Relaxed surfaces of HfRuGa (P-62m)

Miller indices refer to the conventional cell with roughly a = 7.1 Å, c = 3.4 Å. A slab's termination, or an adsorbate's site, needn't be the most stable one. Unless it was free, the lattice is the bulk crystal's, which may come from another functional.

A (10-11) slab (9 Ga, 9 Hf and 9 Ru atoms), relaxed in RPBE with the first 16 atoms held:
27
Lattice="7.1358 0 0 3.5679 7.0631 0 0 0 23.4904" pbc="T T F"
Hf 4.64 3.476 6.315
Ru 5.341 6.013 6.884
Hf 1.503 1.872 7.106
Ga 7.22 4.293 7.148
Ru 2.645 4.568 7.439
Ga 10.367 6.993 7.796
Hf 7.591 6.939 7.977
Ga 3.651 2.552 8.618
Ru 6.26 2.231 8.701
Hf 5.005 4.885 9.243
Ru 1.855 0.828 9.533
Hf 8.573 3.835 9.824
Ru 9.776 6.486 10.311
Ga 7.136 6.089 10.531
Hf 4.261 1.656 11.029
Ga 7.136 1.656 11.029
Ga 3.522 4.324 11.474
Ru 6.184 3.919 11.779
Hf 5.046 6.545 12.254
Ru 1.904 2.534 12.478
Hf 8.535 5.608 12.845
Ru 6.066 1.143 13.259
Ga 3.473 0.819 13.763
Hf 4.516 3.459 13.839
Ga 7.367 3.223 14.192
Ru 6.068 5.485 14.408
Ga 3.883 6.776 14.834

A (10-11) slab (9 Ga, 9 Hf and 9 Ru atoms), relaxed in RPBE with the first 16 atoms held:
27
Lattice="7.1358 0 0 3.5679 7.0631 0 0 0 23.4904" pbc="T T F"
Ga 3.905 6.745 6.153
Ru 6.096 5.464 6.597
Ga 7.407 3.212 6.809
Hf 4.565 3.431 7.124
Ga 3.488 0.807 7.232
Ru 6.09 1.126 7.726
Hf 8.56 5.604 8.161
Ru 1.92 2.502 8.526
Hf 5.05 6.543 8.737
Ru 6.209 3.89 9.243
Ga 3.568 4.287 9.462
Hf 4.261 1.656 9.961
Ga 7.136 1.656 9.961
Ga 7.136 6.089 10.46
Ru 9.776 6.486 10.68
Hf 8.573 3.835 11.167
Ru 1.789 0.788 11.54
Hf 5.004 4.933 11.819
Ru 6.239 2.221 12.31
Ga 3.627 2.554 12.357
Hf 7.57 6.946 13.036
Ga 10.349 6.985 13.234
Ru 2.646 4.547 13.574
Ga 7.218 4.294 13.85
Hf 1.497 1.872 13.921
Ru 5.337 6.003 14.169
Hf 4.65 3.419 14.667

A (10-11) slab with H added as an adsorbate (9 Ga, 1 H, 9 Hf and 9 Ru atoms), relaxed in RPBE with the first 16 atoms held:
28
Lattice="7.1358 0 0 3.5679 7.0631 0 0 0 23.4904" pbc="T T F"
Ga 3.905 6.745 6.153
Ru 6.096 5.464 6.597
Ga 7.407 3.212 6.809
Hf 4.565 3.431 7.124
Ga 3.488 0.807 7.232
Ru 6.09 1.126 7.726
Hf 8.56 5.604 8.161
Ru 1.92 2.502 8.526
Hf 5.05 6.543 8.737
Ru 6.209 3.89 9.243
Ga 3.568 4.287 9.462
Hf 4.261 1.656 9.961
Ga 7.136 1.656 9.961
Ga 7.136 6.089 10.46
Ru 9.776 6.486 10.68
Hf 8.573 3.835 11.167
Ru 1.778 0.784 11.55
Hf 4.993 4.924 11.81
Ru 6.248 2.215 12.303
Ga 3.634 2.548 12.37
Hf 7.562 6.948 13.034
Ga 10.336 7.007 13.26
Ru 2.663 4.568 13.562
Ga 7.221 4.294 13.785
Hf 1.504 1.893 13.92
Ru 5.298 5.977 14.189
Hf 4.679 3.434 14.674
H 2.796 0.298 14.784

A (10-11) slab with H added as an adsorbate (9 Ga, 1 H, 9 Hf and 9 Ru atoms), relaxed in RPBE with the first 16 atoms held:
28
Lattice="7.1358 0 0 3.5679 7.0631 0 0 0 23.4904" pbc="T T F"
Ga 3.905 6.745 6.153
Ru 6.096 5.464 6.597
Ga 7.407 3.212 6.809
Hf 4.565 3.431 7.124
Ga 3.488 0.807 7.232
Ru 6.09 1.126 7.726
Hf 8.56 5.604 8.161
Ru 1.92 2.502 8.526
Hf 5.05 6.543 8.737
Ru 6.209 3.89 9.243
Ga 3.568 4.287 9.462
Hf 4.261 1.656 9.961
Ga 7.136 1.656 9.961
Ga 7.136 6.089 10.46
Ru 9.776 6.486 10.68
Hf 8.573 3.835 11.167
Ru 1.798 0.78 11.565
Hf 4.983 4.951 11.804
Ru 6.211 2.257 12.296
Ga 3.618 2.579 12.362
Hf 7.581 6.987 13.033
Ga 10.371 7.029 13.187
Ru 2.635 4.59 13.546
Ga 7.212 4.331 13.729
Hf 1.51 1.893 13.959
Ru 5.327 6.118 14.223
Hf 4.659 3.522 14.659
H 5.23 5.229 15.726

A (10-11) slab with H added as an adsorbate (9 Ga, 1 H, 9 Hf and 9 Ru atoms), relaxed in RPBE with the first 16 atoms held:
28
Lattice="7.1358 0 0 3.5679 7.0631 0 0 0 23.4904" pbc="T T F"
Hf 4.64 3.476 6.315
Ru 5.341 6.013 6.884
Hf 1.503 1.872 7.106
Ga 7.22 4.293 7.148
Ru 2.645 4.568 7.439
Ga 10.367 6.993 7.796
Hf 7.591 6.939 7.977
Ga 3.651 2.552 8.618
Ru 6.26 2.231 8.701
Hf 5.005 4.885 9.243
Ru 1.855 0.828 9.533
Hf 8.573 3.835 9.824
Ru 9.776 6.486 10.311
Ga 7.136 6.089 10.531
Hf 4.261 1.656 11.029
Ga 7.136 1.656 11.029
Ga 3.525 4.318 11.475
Ru 6.182 3.921 11.788
Hf 5.049 6.542 12.26
Ru 1.909 2.547 12.484
Hf 8.53 5.631 12.846
Ru 6.078 1.18 13.25
Ga 3.483 0.751 13.778
Hf 4.486 3.383 13.848
Ga 7.351 3.265 14.167
Ru 5.978 5.508 14.476
Ga 3.98 7.049 14.86
H 5.02 4.479 15.518

A (10-11) slab with H added as an adsorbate (9 Ga, 1 H, 9 Hf and 9 Ru atoms), relaxed in RPBE with the first 16 atoms held:
28
Lattice="7.1358 0 0 3.5679 7.0631 0 0 0 23.4904" pbc="T T F"
Hf 4.64 3.476 6.315
Ru 5.341 6.013 6.884
Hf 1.503 1.872 7.106
Ga 7.22 4.293 7.148
Ru 2.645 4.568 7.439
Ga 10.367 6.993 7.796
Hf 7.591 6.939 7.977
Ga 3.651 2.552 8.618
Ru 6.26 2.231 8.701
Hf 5.005 4.885 9.243
Ru 1.855 0.828 9.533
Hf 8.573 3.835 9.824
Ru 9.776 6.486 10.311
Ga 7.136 6.089 10.531
Hf 4.261 1.656 11.029
Ga 7.136 1.656 11.029
Ga 3.525 4.331 11.469
Ru 6.179 3.91 11.785
Hf 5.054 6.566 12.25
Ru 1.901 2.564 12.518
Hf 8.499 5.577 12.84
Ru 6.071 1.166 13.278
Ga 3.507 0.796 13.79
Hf 4.458 3.434 13.835
Ga 7.297 3.252 14.194
Ru 5.967 5.589 14.436
Ga 3.67 6.552 14.767
H 5.614 6.697 15.652
